Relaxed structures from a DFT study of these cases:
- a 2-atom Ru cluster on β-Si3N4(0001) with 6.0 Si-H and 6.0 NH per nm²
- a single Ru adatom on β-Si3N4(0001) with 6.0 Si-H and 6.0 NH per nm²
- a 3-atom Ru cluster on β-Si3N4(0001) with 6.0 Si-H and 6.0 NH per nm²

They can include metastable forms and reference structures, such as a clean host or a free molecule. Learned potentials proposed many of the starting structures, and made any amorphous part.

A slab (H36N60RuSi45, net moment 2 μB), relaxed in r2SCAN+rVV10 with the first 60 atoms held:
142
Lattice="13.1581 0 0 -6.5791 11.3953 0 0 0 26.7" pbc="T T F"
H 10.907 0.976 2
H 6.859 1.36 2
H 1.971 1.461 2
H 4.328 4.775 2
H 0.28 5.159 2
H 8.55 5.26 2
H -2.251 8.573 2
H 6.859 8.957 2
H 1.971 9.058 2
H 4.547 1.866 2.36
H -0.658 2.726 2.36
H 9.269 3.005 2.36
H -2.032 5.664 2.36
H 5.922 6.525 2.36
H 2.69 6.803 2.36
H 4.547 9.463 2.36
H -0.657 10.323 2.36
H -3.889 10.601 2.36
N 8.772 0 3.197
Si 10.487 0.212 3.197
Si 7.731 1.379 3.197
Si 1.52 2.207 3.197
N -0.204 2.392 3.197
N 4.609 2.426 3.197
N 8.752 2.779 3.197
N 2.193 3.798 3.197
Si 3.908 4.011 3.197
Si 1.152 5.177 3.197
Si 8.099 6.006 3.197
N -1.97 6.225 3.197
N 6.376 6.19 3.197
N 2.173 6.577 3.197
N -4.386 7.597 3.197
Si -2.672 7.809 3.197
Si 7.731 8.975 3.197
Si 1.52 9.804 3.197
N -0.204 9.989 3.197
N 4.609 10.023 3.197
N -4.406 10.375 3.197
N 4.386 0 4.649
N 10.985 1.02 4.649
N 1.97 1.372 4.649
N 6.782 1.406 4.649
Si 5.059 1.591 4.649
Si -1.152 2.42 4.649
Si 9.251 3.586 4.649
N -2.193 3.798 4.649
N 4.406 4.818 4.649
N 0.203 5.205 4.649
N 8.549 5.171 4.649
Si -1.52 5.39 4.649
Si 5.427 6.218 4.649
Si 2.672 7.384 4.649
N 4.386 7.597 4.649
N -2.173 8.617 4.649
N 1.97 8.969 4.649
N 6.782 9.003 4.649
Si 5.059 9.188 4.649
Si -1.152 10.017 4.649
Si -3.908 11.183 4.649
N 8.769 0.003 6.115
Si 10.487 0.202 6.092
Si 7.741 1.392 6.093
Si 1.512 2.207 6.096
N -0.217 2.388 6.102
N 4.617 2.411 6.105
N 8.772 2.787 6.105
N 2.193 3.795 6.111
Si 3.91 4 6.094
Si 1.16 5.182 6.094
Si 8.083 6.011 6.098
N -1.96 6.207 6.104
N 6.357 6.195 6.099
N 2.176 6.591 6.102
N -4.382 7.594 6.106
Si -2.667 7.795 6.097
Si 7.743 8.977 6.093
Si 1.507 9.809 6.093
N -0.219 9.997 6.107
N 4.617 10.013 6.105
N -4.396 10.385 6.101
N 10.96 1.023 7.537
N 1.981 1.381 7.536
N 6.798 1.424 7.545
N 4.385 4.818 7.532
N 0.216 5.18 7.533
N 8.533 5.178 7.528
N -2.185 8.606 7.539
N 1.983 8.994 7.534
N 6.795 8.971 7.528
Si 5.07 1.592 7.572
Si -1.152 2.405 7.565
Si 9.247 3.63 7.555
Si -1.498 5.391 7.574
Si 5.413 6.209 7.561
Si 2.658 7.401 7.565
Si 5.085 9.175 7.56
Si -1.164 9.996 7.572
Si -3.919 11.184 7.572
N 4.386 -0.001 7.684
N -2.19 3.793 7.682
N 4.375 7.598 7.663
N 6.415 6.211 8.941
N -4.456 10.303 8.944
Si 10.502 0.225 9
Si 7.704 1.337 9.007
Si 1.564 2.194 9.007
N -0.144 2.362 8.954
N 4.607 2.493 8.959
N 8.764 2.759 9.026
Si 3.895 4.056 9.008
Si 1.12 5.147 9.011
N -1.962 6.274 8.963
N 2.117 6.543 8.951
Si -2.688 7.826 9.012
Si 7.709 8.895 9.004
Si 1.564 9.799 9.006
N -0.137 9.986 8.951
N 4.619 10.069 8.954
Si 8.126 5.923 9.088
N 8.791 0.011 9.153
N 2.194 3.796 9.155
N 8.777 7.549 9.152
H 9.634 2.51 9.499
H -2.207 5.677 9.748
H 4.503 1.924 9.79
H -0.581 2.751 9.781
H 5.955 6.511 9.79
H 2.62 6.78 9.796
H 4.617 9.525 9.807
H -0.612 10.214 9.814
H -3.947 10.528 9.79
H 10.952 1.038 10.158
H 2.013 1.39 10.164
H 6.798 1.388 10.173
H 4.367 4.841 10.168
H 0.208 5.155 10.172
H -2.218 8.635 10.16
H 6.791 8.93 10.162
H 2.007 9.011 10.174
Ru 8.246 4.293 10.62
H 8.652 5.563 11.54

A slab (H36N60RuSi45), relaxed in r2SCAN+rVV10 with the first 60 atoms held:
142
Lattice="13.1581 0 0 -6.5791 11.3953 0 0 0 26.7" pbc="T T F"
H 10.907 0.976 2
H 6.859 1.36 2
H 1.971 1.461 2
H 4.328 4.775 2
H 0.28 5.159 2
H 8.55 5.26 2
H -2.251 8.573 2
H 6.859 8.957 2
H 1.971 9.058 2
H 4.547 1.866 2.36
H -0.658 2.726 2.36
H 9.269 3.005 2.36
H -2.032 5.664 2.36
H 5.922 6.525 2.36
H 2.69 6.803 2.36
H 4.547 9.463 2.36
H -0.657 10.323 2.36
H -3.889 10.601 2.36
N 8.772 0 3.197
Si 10.487 0.212 3.197
Si 7.731 1.379 3.197
Si 1.52 2.207 3.197
N -0.204 2.392 3.197
N 4.609 2.426 3.197
N 8.752 2.779 3.197
N 2.193 3.798 3.197
Si 3.908 4.011 3.197
Si 1.152 5.177 3.197
Si 8.099 6.006 3.197
N -1.97 6.225 3.197
N 6.376 6.19 3.197
N 2.173 6.577 3.197
N -4.386 7.597 3.197
Si -2.672 7.809 3.197
Si 7.731 8.975 3.197
Si 1.52 9.804 3.197
N -0.204 9.989 3.197
N 4.609 10.023 3.197
N -4.406 10.375 3.197
N 4.386 0 4.649
N 10.985 1.02 4.649
N 1.97 1.372 4.649
N 6.782 1.406 4.649
Si 5.059 1.591 4.649
Si -1.152 2.42 4.649
Si 9.251 3.586 4.649
N -2.193 3.798 4.649
N 4.406 4.818 4.649
N 0.203 5.205 4.649
N 8.549 5.171 4.649
Si -1.52 5.39 4.649
Si 5.427 6.218 4.649
Si 2.672 7.384 4.649
N 4.386 7.597 4.649
N -2.173 8.617 4.649
N 1.97 8.969 4.649
N 6.782 9.003 4.649
Si 5.059 9.188 4.649
Si -1.152 10.017 4.649
Si -3.908 11.183 4.649
Si 10.489 0.198 6.093
Si 7.739 1.383 6.093
Si 1.511 2.213 6.094
N -0.218 2.387 6.103
N 4.621 2.419 6.102
N 8.754 2.792 6.107
N 2.197 3.801 6.113
Si 3.913 4.005 6.097
Si 1.161 5.184 6.094
Si 8.091 6.016 6.093
N -1.966 6.205 6.097
N 6.363 6.193 6.102
N 2.183 6.591 6.105
N -4.387 7.602 6.11
Si -2.669 7.792 6.096
Si 7.741 8.989 6.099
Si 1.502 9.807 6.093
N -0.219 10.005 6.107
N 4.611 10.004 6.109
N -4.399 10.395 6.102
N 2.193 11.391 6.116
N 10.953 1.018 7.536
N 1.98 1.396 7.534
N 6.79 1.377 7.539
N 4.399 4.82 7.54
N 0.214 5.188 7.532
N 8.574 5.202 7.531
N -2.17 8.6 7.519
N 1.942 8.971 7.548
N 6.801 9 7.546
Si -1.201 9.994 7.55
Si 5.07 1.596 7.564
Si -1.161 2.399 7.567
Si 9.248 3.616 7.561
Si -1.506 5.384 7.561
Si 5.437 6.206 7.576
Si 2.667 7.391 7.573
Si 5.086 9.186 7.575
Si -3.925 11.203 7.572
N 4.384 0.008 7.671
N 10.969 3.789 7.666
N 4.389 7.595 7.689
N 6.477 6.193 8.945
N -2.005 6.257 8.935
Si 10.459 0.25 9.005
Si 7.705 1.386 9.004
Si 1.56 2.192 9.014
N -0.148 2.36 8.953
N 4.603 2.485 8.957
N 8.707 2.76 8.954
Si 3.9 4.049 9.01
Si 1.12 5.141 9.005
Si 8.196 6.04 9.008
N 2.116 6.542 8.962
Si 7.736 8.962 9.017
Si 1.56 9.793 9.012
N -0.215 9.994 9.041
N 4.573 10.08 8.953
N -4.446 10.365 8.965
Si -2.578 7.901 9.098
N 8.741 0.003 9.154
N 2.195 3.799 9.157
N -4.327 7.637 9.182
H -0.435 10.883 9.497
H -3.744 10.396 9.705
H 4.473 1.902 9.775
H -0.608 2.674 9.798
H 9.168 3.04 9.809
H -2.025 5.706 9.783
H 6.031 6.544 9.784
H 2.686 6.712 9.782
H 4.633 9.563 9.82
H 10.916 1.027 10.177
H 2.007 1.401 10.177
H 6.779 1.373 10.163
H 4.372 4.844 10.167
H 0.204 5.159 10.169
H 8.62 5.215 10.163
H 1.945 8.977 10.184
H 6.79 8.96 10.16
Ru -1.259 8.925 10.567
H -2.221 10.145 10.836

A slab (H36N60RuSi45, net moment 2 μB), relaxed in PBEsol with the first 60 atoms held:
142
Lattice="13.1581 0 0 -6.5791 11.3953 0 0 0 26.7" pbc="T T F"
H 10.907 0.976 2
H 6.859 1.36 2
H 1.971 1.461 2
H 4.328 4.775 2
H 0.28 5.159 2
H 8.55 5.26 2
H -2.251 8.573 2
H 6.859 8.957 2
H 1.971 9.058 2
H 4.547 1.866 2.36
H -0.658 2.726 2.36
H 9.269 3.005 2.36
H -2.032 5.664 2.36
H 5.922 6.525 2.36
H 2.69 6.803 2.36
H 4.547 9.463 2.36
H -0.657 10.323 2.36
H -3.889 10.601 2.36
N 8.772 0 3.197
Si 10.487 0.212 3.197
Si 7.731 1.379 3.197
Si 1.52 2.207 3.197
N -0.204 2.392 3.197
N 4.609 2.426 3.197
N 8.752 2.779 3.197
N 2.193 3.798 3.197
Si 3.908 4.011 3.197
Si 1.152 5.177 3.197
Si 8.099 6.006 3.197
N -1.97 6.225 3.197
N 6.376 6.19 3.197
N 2.173 6.577 3.197
N -4.386 7.597 3.197
Si -2.672 7.809 3.197
Si 7.731 8.975 3.197
Si 1.52 9.804 3.197
N -0.204 9.989 3.197
N 4.609 10.023 3.197
N -4.406 10.375 3.197
N 4.386 0 4.649
N 10.985 1.02 4.649
N 1.97 1.372 4.649
N 6.782 1.406 4.649
Si 5.059 1.591 4.649
Si -1.152 2.42 4.649
Si 9.251 3.586 4.649
N -2.193 3.798 4.649
N 4.406 4.818 4.649
N 0.203 5.205 4.649
N 8.549 5.171 4.649
Si -1.52 5.39 4.649
Si 5.427 6.218 4.649
Si 2.672 7.384 4.649
N 4.386 7.597 4.649
N -2.173 8.617 4.649
N 1.97 8.969 4.649
N 6.782 9.003 4.649
Si 5.059 9.188 4.649
Si -1.152 10.017 4.649
Si -3.908 11.183 4.649
N 8.768 0.003 6.128
Si 10.486 0.208 6.099
Si 7.736 1.391 6.101
Si 1.517 2.203 6.104
N -0.214 2.389 6.107
N 4.613 2.412 6.11
N 8.774 2.783 6.112
N 2.193 3.795 6.125
Si 3.91 4.005 6.102
Si 1.155 5.18 6.102
Si 8.088 6.009 6.105
N -1.962 6.207 6.11
N 6.359 6.199 6.104
N 2.176 6.589 6.108
N -4.381 7.595 6.12
Si -2.665 7.799 6.105
Si 7.738 8.974 6.099
Si 1.511 9.806 6.1
N -0.218 10 6.113
N 4.616 10.015 6.111
N -4.396 10.382 6.106
N 10.963 1.029 7.548
N 1.977 1.371 7.548
N 4.392 4.82 7.544
N 0.21 5.186 7.545
N 8.531 5.173 7.537
N 1.984 8.99 7.546
N 6.79 8.97 7.539
N 6.792 1.431 7.557
Si 5.058 1.597 7.586
Si -1.142 2.411 7.578
Si 9.248 3.624 7.569
Si -1.507 5.397 7.589
Si 5.423 6.215 7.576
Si 2.657 7.391 7.58
N -2.176 8.605 7.554
Si 5.077 9.181 7.573
Si -1.156 10.001 7.586
Si -3.921 11.17 7.587
N -2.189 3.794 7.703
N 4.375 7.599 7.686
N -2.195 11.393 7.707
Si 10.506 0.238 9.019
Si 7.689 1.335 9.029
Si 1.574 2.187 9.027
N -0.14 2.366 8.979
N 4.599 2.494 8.984
Si 3.895 4.069 9.027
Si 1.108 5.143 9.033
N 6.423 6.221 8.965
N -1.97 6.267 8.994
N 2.117 6.538 8.976
Si -2.688 7.832 9.032
Si 7.698 8.876 9.023
Si 1.577 9.797 9.025
N -0.13 9.997 8.974
N 4.615 10.072 8.979
N -4.454 10.285 8.966
N 8.77 2.76 9.059
Si 8.135 5.897 9.114
N 8.793 0.018 9.188
N 2.192 3.796 9.191
N 8.777 7.536 9.194
H 9.66 2.47 9.502
H -2.304 5.647 9.744
H 4.456 1.906 9.807
H -0.573 2.801 9.796
H 5.958 6.539 9.816
H 2.645 6.766 9.82
H 4.601 9.514 9.833
H -0.616 10.222 9.843
H -3.916 10.494 9.809
H 10.965 1.079 10.173
H 2.032 1.36 10.184
H 6.766 1.401 10.199
H 4.382 4.87 10.189
H 0.174 5.155 10.194
H -2.205 8.664 10.178
H 6.756 8.921 10.181
H 2.026 8.99 10.196
Ru 8.276 4.251 10.595
H 8.808 5.495 11.489

A slab (H36N60RuSi45, net moment 2 μB), relaxed in rev-vdW-DF2 with the first 60 atoms held:
142
Lattice="13.1581 0 0 -6.5791 11.3953 0 0 0 26.7" pbc="T T F"
H 10.907 0.976 2
H 6.859 1.36 2
H 1.971 1.461 2
H 4.328 4.775 2
H 0.28 5.159 2
H 8.55 5.26 2
H -2.251 8.573 2
H 6.859 8.957 2
H 1.971 9.058 2
H 4.547 1.866 2.36
H -0.658 2.726 2.36
H 9.269 3.005 2.36
H -2.032 5.664 2.36
H 5.922 6.525 2.36
H 2.69 6.803 2.36
H 4.547 9.463 2.36
H -0.657 10.323 2.36
H -3.889 10.601 2.36
N 8.772 0 3.197
Si 10.487 0.212 3.197
Si 7.731 1.379 3.197
Si 1.52 2.207 3.197
N -0.204 2.392 3.197
N 4.609 2.426 3.197
N 8.752 2.779 3.197
N 2.193 3.798 3.197
Si 3.908 4.011 3.197
Si 1.152 5.177 3.197
Si 8.099 6.006 3.197
N -1.97 6.225 3.197
N 6.376 6.19 3.197
N 2.173 6.577 3.197
N -4.386 7.597 3.197
Si -2.672 7.809 3.197
Si 7.731 8.975 3.197
Si 1.52 9.804 3.197
N -0.204 9.989 3.197
N 4.609 10.023 3.197
N -4.406 10.375 3.197
N 4.386 0 4.649
N 10.985 1.02 4.649
N 1.97 1.372 4.649
N 6.782 1.406 4.649
Si 5.059 1.591 4.649
Si -1.152 2.42 4.649
Si 9.251 3.586 4.649
N -2.193 3.798 4.649
N 4.406 4.818 4.649
N 0.203 5.205 4.649
N 8.549 5.171 4.649
Si -1.52 5.39 4.649
Si 5.427 6.218 4.649
Si 2.672 7.384 4.649
N 4.386 7.597 4.649
N -2.173 8.617 4.649
N 1.97 8.969 4.649
N 6.782 9.003 4.649
Si 5.059 9.188 4.649
Si -1.152 10.017 4.649
Si -3.908 11.183 4.649
N 8.768 0.003 6.131
Si 10.489 0.208 6.107
Si 7.735 1.392 6.107
Si 1.516 2.202 6.111
N -0.216 2.388 6.113
N 4.616 2.41 6.116
N 8.773 2.786 6.117
N 2.194 3.795 6.128
Si 3.912 4.005 6.109
Si 1.154 5.181 6.108
Si 8.086 6.006 6.112
N -1.96 6.206 6.116
N 6.356 6.196 6.11
N 2.175 6.591 6.114
N -4.381 7.594 6.123
Si -2.664 7.799 6.112
Si 7.737 8.976 6.107
Si 1.51 9.805 6.107
N -0.22 9.998 6.118
N 4.617 10.013 6.116
N -4.394 10.384 6.113
N 10.962 1.022 7.564
N 1.977 1.378 7.562
N 6.799 1.432 7.572
Si 5.065 1.598 7.596
Si -1.145 2.406 7.588
Si 9.245 3.624 7.579
N 4.39 4.816 7.559
N 0.216 5.184 7.56
N 8.527 5.175 7.555
Si -1.502 5.396 7.598
Si 5.42 6.211 7.584
Si 2.653 7.395 7.589
N -2.179 8.602 7.568
N 1.98 8.994 7.561
N 6.795 8.975 7.554
Si 5.08 9.181 7.582
Si -1.157 9.998 7.596
Si -3.922 11.176 7.596
N -2.19 3.793 7.706
N 4.374 7.599 7.686
N -2.193 11.394 7.709
Si 10.51 0.233 9.043
Si 1.568 2.186 9.05
N -0.147 2.363 8.995
N 4.606 2.491 9.001
N 6.413 6.223 8.981
N -1.961 6.268 9.006
N 2.118 6.545 8.992
Si 7.7 8.89 9.046
Si 1.57 9.794 9.048
N -0.137 9.993 8.991
N 4.618 10.066 8.995
N -4.453 10.3 8.984
Si 7.694 1.34 9.051
N 8.764 2.77 9.075
Si 3.899 4.065 9.05
Si 1.11 5.148 9.055
Si 8.128 5.909 9.132
Si -2.682 7.831 9.056
N 8.792 0.015 9.201
N 2.193 3.797 9.202
N 8.777 7.544 9.201
H 9.646 2.51 9.541
H 4.494 1.908 9.832
H -0.59 2.767 9.821
H -2.228 5.656 9.784
H 5.943 6.537 9.83
H 2.636 6.785 9.838
H 4.612 9.508 9.849
H -3.929 10.525 9.831
H -0.624 10.227 9.857
H 10.965 1.057 10.203
H 2.023 1.37 10.21
H 6.775 1.392 10.218
H 4.378 4.86 10.213
H 0.187 5.157 10.219
H -2.205 8.65 10.206
H 6.772 8.931 10.209
H 2.017 8.996 10.22
Ru 8.246 4.284 10.662
H 8.753 5.527 11.588

A slab (H36N60Ru2Si45, net moment 2 μB), relaxed in r2SCAN+rVV10 with the first 60 atoms held:
143
Lattice="13.1581 0 0 -6.5791 11.3953 0 0 0 26.7" pbc="T T F"
H 10.907 0.976 2
H 6.859 1.36 2
H 1.971 1.461 2
H 4.328 4.775 2
H 0.28 5.159 2
H 8.55 5.26 2
H -2.251 8.573 2
H 6.859 8.957 2
H 1.971 9.058 2
H 4.547 1.866 2.36
H -0.658 2.726 2.36
H 9.269 3.005 2.36
H -2.032 5.664 2.36
H 5.922 6.525 2.36
H 2.69 6.803 2.36
H 4.547 9.463 2.36
H -0.657 10.323 2.36
H -3.889 10.601 2.36
N 8.772 0 3.197
Si 10.487 0.212 3.197
Si 7.731 1.379 3.197
Si 1.52 2.207 3.197
N -0.204 2.392 3.197
N 4.609 2.426 3.197
N 8.752 2.779 3.197
N 2.193 3.798 3.197
Si 3.908 4.011 3.197
Si 1.152 5.177 3.197
Si 8.099 6.006 3.197
N -1.97 6.225 3.197
N 6.376 6.19 3.197
N 2.173 6.577 3.197
N -4.386 7.597 3.197
Si -2.672 7.809 3.197
Si 7.731 8.975 3.197
Si 1.52 9.804 3.197
N -0.204 9.989 3.197
N 4.609 10.023 3.197
N -4.406 10.375 3.197
N 4.386 0 4.649
N 10.985 1.02 4.649
N 1.97 1.372 4.649
N 6.782 1.406 4.649
Si 5.059 1.591 4.649
Si -1.152 2.42 4.649
Si 9.251 3.586 4.649
N -2.193 3.798 4.649
N 4.406 4.818 4.649
N 0.203 5.205 4.649
N 8.549 5.171 4.649
Si -1.52 5.39 4.649
Si 5.427 6.218 4.649
Si 2.672 7.384 4.649
N 4.386 7.597 4.649
N -2.173 8.617 4.649
N 1.97 8.969 4.649
N 6.782 9.003 4.649
Si 5.059 9.188 4.649
Si -1.152 10.017 4.649
Si -3.908 11.183 4.649
Si 10.492 0.196 6.091
Si 7.746 1.384 6.09
Si 1.498 2.206 6.104
N -0.229 2.4 6.1
N 4.626 2.419 6.103
N 8.751 2.798 6.106
N 2.189 3.792 6.115
Si 3.904 3.999 6.098
Si 1.154 5.176 6.098
Si 8.076 6.012 6.099
N -1.964 6.217 6.1
N 6.346 6.194 6.116
N 2.179 6.584 6.101
N 8.765 7.597 6.116
Si -2.676 7.799 6.091
Si 7.747 8.992 6.101
Si 1.518 9.798 6.096
N -0.207 9.97 6.099
N 4.613 10.002 6.112
N -4.37 10.377 6.09
N 2.198 11.389 6.114
N 10.974 1.01 7.535
N 1.933 1.354 7.53
N 6.815 1.382 7.534
N 0.201 5.168 7.532
N -2.201 8.614 7.537
N 1.986 8.971 7.546
Si -3.864 11.231 7.521
N 4.43 0.009 7.622
Si 5.105 1.599 7.559
Si -1.188 2.436 7.551
Si 9.214 3.623 7.572
N 10.928 3.814 7.645
N 4.367 4.801 7.551
N 8.529 5.21 7.555
Si -1.511 5.388 7.562
Si 5.401 6.184 7.588
Si 2.654 7.365 7.58
N 6.816 9.055 7.553
Si 5.104 9.175 7.565
Si -1.153 9.991 7.551
N 4.38 7.6 7.704
N -0.209 2.456 8.93
N -2.018 6.277 8.947
N 2.125 6.45 8.939
Si 10.458 0.278 9.001
Si 7.709 1.345 9.011
N 4.636 2.467 8.957
N 8.71 2.733 8.957
Si 3.857 3.996 9.02
Si 1.11 5.041 9.014
Si 8.111 6.047 9.026
N 6.406 6.175 8.976
Si -2.711 7.836 9.006
Si 1.536 9.777 9.006
N -0.159 9.954 8.956
N 4.637 10.073 9.03
N -4.204 10.338 8.963
Si 1.458 2.035 9.104
Si 7.695 9.091 9.096
N 2.167 3.673 9.185
N 8.727 7.662 9.194
N 2.195 11.372 9.157
H -3.329 10.072 9.403
H 4.092 9.434 9.613
H 4.571 1.897 9.791
H -0.695 2.567 9.81
H 9.147 3.036 9.818
H -2.046 5.724 9.793
H 5.948 6.509 9.814
H 2.649 6.654 9.783
H -0.612 10.293 9.794
H 10.946 1.039 10.175
H 6.802 1.343 10.178
H 4.324 4.799 10.174
H 0.191 5.12 10.169
H 8.576 5.239 10.177
H -2.21 8.633 10.156
H 2.015 8.975 10.16
Ru 6.367 10.326 10.487
Ru 1.593 0.253 10.637
H 1.207 1.302 11.816
H 7.229 9.928 11.796

A slab (H36N60Ru2Si45, net moment 2 μB), relaxed in PBEsol with the first 60 atoms held:
143
Lattice="13.1581 0 0 -6.5791 11.3953 0 0 0 26.7" pbc="T T F"
H 10.907 0.976 2
H 6.859 1.36 2
H 1.971 1.461 2
H 4.328 4.775 2
H 0.28 5.159 2
H 8.55 5.26 2
H -2.251 8.573 2
H 6.859 8.957 2
H 1.971 9.058 2
H 4.547 1.866 2.36
H -0.658 2.726 2.36
H 9.269 3.005 2.36
H -2.032 5.664 2.36
H 5.922 6.525 2.36
H 2.69 6.803 2.36
H 4.547 9.463 2.36
H -0.657 10.323 2.36
H -3.889 10.601 2.36
N 8.772 0 3.197
Si 10.487 0.212 3.197
Si 7.731 1.379 3.197
Si 1.52 2.207 3.197
N -0.204 2.392 3.197
N 4.609 2.426 3.197
N 8.752 2.779 3.197
N 2.193 3.798 3.197
Si 3.908 4.011 3.197
Si 1.152 5.177 3.197
Si 8.099 6.006 3.197
N -1.97 6.225 3.197
N 6.376 6.19 3.197
N 2.173 6.577 3.197
N -4.386 7.597 3.197
Si -2.672 7.809 3.197
Si 7.731 8.975 3.197
Si 1.52 9.804 3.197
N -0.204 9.989 3.197
N 4.609 10.023 3.197
N -4.406 10.375 3.197
N 4.386 0 4.649
N 10.985 1.02 4.649
N 1.97 1.372 4.649
N 6.782 1.406 4.649
Si 5.059 1.591 4.649
Si -1.152 2.42 4.649
Si 9.251 3.586 4.649
N -2.193 3.798 4.649
N 4.406 4.818 4.649
N 0.203 5.205 4.649
N 8.549 5.171 4.649
Si -1.52 5.39 4.649
Si 5.427 6.218 4.649
Si 2.672 7.384 4.649
N 4.386 7.597 4.649
N -2.173 8.617 4.649
N 1.97 8.969 4.649
N 6.782 9.003 4.649
Si 5.059 9.188 4.649
Si -1.152 10.017 4.649
Si -3.908 11.183 4.649
Si 10.494 0.201 6.1
Si 7.742 1.38 6.096
Si 1.504 2.203 6.113
N -0.225 2.405 6.105
N 4.624 2.419 6.108
N 8.751 2.794 6.111
N 2.19 3.792 6.126
Si 3.905 4.004 6.105
Si 1.149 5.173 6.106
Si 8.078 6.009 6.106
N -1.967 6.22 6.104
N 6.347 6.196 6.121
N 2.18 6.58 6.105
N 8.764 7.596 6.126
Si -2.678 7.805 6.098
Si 7.742 8.989 6.107
Si 1.524 9.795 6.104
N -0.204 9.97 6.104
N 4.608 10.001 6.117
N -4.368 10.374 6.098
N 2.2 11.388 6.127
N 10.983 1.015 7.546
N 1.932 1.351 7.545
N 6.811 1.38 7.545
N 0.194 5.169 7.542
N -2.201 8.62 7.547
Si -3.867 11.224 7.538
N 4.43 0.01 7.646
Si 5.098 1.606 7.574
Si -1.179 2.447 7.562
Si 9.211 3.614 7.583
N 4.373 4.802 7.562
N 8.524 5.204 7.567
Si -1.522 5.396 7.574
Si 5.411 6.188 7.603
Si 2.653 7.348 7.594
N 1.989 8.962 7.556
N 6.811 9.054 7.562
Si 5.095 9.176 7.576
Si -1.145 9.996 7.565
N 10.924 3.817 7.658
N 4.379 7.597 7.725
Si 10.464 0.293 9.022
Si 7.7 1.336 9.03
N -0.205 2.484 8.953
N 4.639 2.473 8.982
N 8.714 2.724 8.978
Si 3.856 4.008 9.039
Si 1.094 5.022 9.033
Si 8.121 6.045 9.044
N 6.41 6.179 9.002
N -2.029 6.282 8.967
N 2.127 6.43 8.959
Si -2.716 7.851 9.022
Si 1.548 9.768 9.023
N -0.153 9.954 8.979
N -4.21 10.34 8.998
Si 1.46 2.022 9.132
Si 7.675 9.091 9.114
N 4.635 10.071 9.058
N 2.168 3.664 9.219
N 8.722 7.669 9.226
N 2.199 11.368 9.19
H -3.321 10.043 9.422
H 4.043 9.429 9.616
H 4.53 1.881 9.808
H -0.714 2.514 9.838
H 9.144 3.046 9.846
H -2.065 5.716 9.816
H 2.683 6.614 9.797
H 5.957 6.575 9.828
H -0.604 10.334 9.813
H 10.972 1.061 10.2
H 6.775 1.338 10.198
H 4.332 4.832 10.191
H 0.157 5.119 10.188
H 8.598 5.219 10.195
H -2.203 8.671 10.168
H 2.047 8.945 10.172
Ru 6.323 10.322 10.475
Ru 1.564 0.223 10.632
H 1.193 1.304 11.793
H 7.237 9.995 11.789
